Relaxed crystal structures

Ca2MoO5 (C2), relaxed in HSE06:
{"group": "C2", "cell": {"a": 10.46, "b": 4.361, "c": 6.427, "beta": 124.47}, "sites": [["Ca", "4c", 0.1958, 0, 0.7436], ["Mo", "2a", 0, 0.0673, 0], ["O", "2a", 0, 0.4683, 0], ["O", "4c", 0.0444, 0.9783, 0.3163], ["O", "4c", 0.2113, 0.9986, 0.1282]]}

CaO (P63/mmc), relaxed in HSE06:
{"group": "P6_3/mmc", "cell": {"a": 3.984, "c": 4.771}, "sites": [["Ca", "2c", "1/3", "2/3", 0.25], ["O", "2d", "1/3", "2/3", 0.75]]}

CaO (Cmmm), relaxed in HSE06:
{"group": "Cmmm", "cell": {"a": 10.85, "b": 4.724, "c": 3.582}, "sites": [["Ca", "2a", 0, 0, 0], ["Ca", "4h", 0.3526, 0, 0.5], ["O", "2b", 0.5, 0, 0], ["O", "4h", 0.1463, 0, 0.5]]}

CaO (P63/mmc), relaxed in HSE06:
{"group": "P6_3/mmc", "cell": {"a": 3.355, "c": 11.39}, "sites": [["Ca", "4f", "1/3", "2/3", 0.1226], ["O", "2a", 0, 0, 0], ["O", "2d", "1/3", "2/3", 0.75]]}

Ca2Mo3O8 (P63mc), relaxed in HSE06:
{"group": "P6_3mc", "cell": {"a": 5.82, "c": 11.046}, "sites": [["Ca", "2b", "1/3", "2/3", 0.96], ["Ca", "2b", "1/3", "2/3", 0.5134], ["Mo", "6c", 0.1451, 0.8549, 0.2545], ["O", "2a", 0, 0, 0.3837], ["O", "2b", "1/3", "2/3", 0.1619], ["O", "6c", 0.4855, 0.5145, 0.3529], ["O", "6c", 0.1597, 0.8403, 0.6474]]}

CaO2 (Pa-3), relaxed in HSE06:
{"group": "Pa-3", "cell": {"a": 5.419}, "sites": [["Ca", "4a", 0, 0, 0], ["O", "8c", 0.4219, 0.4219, 0.4219]]}
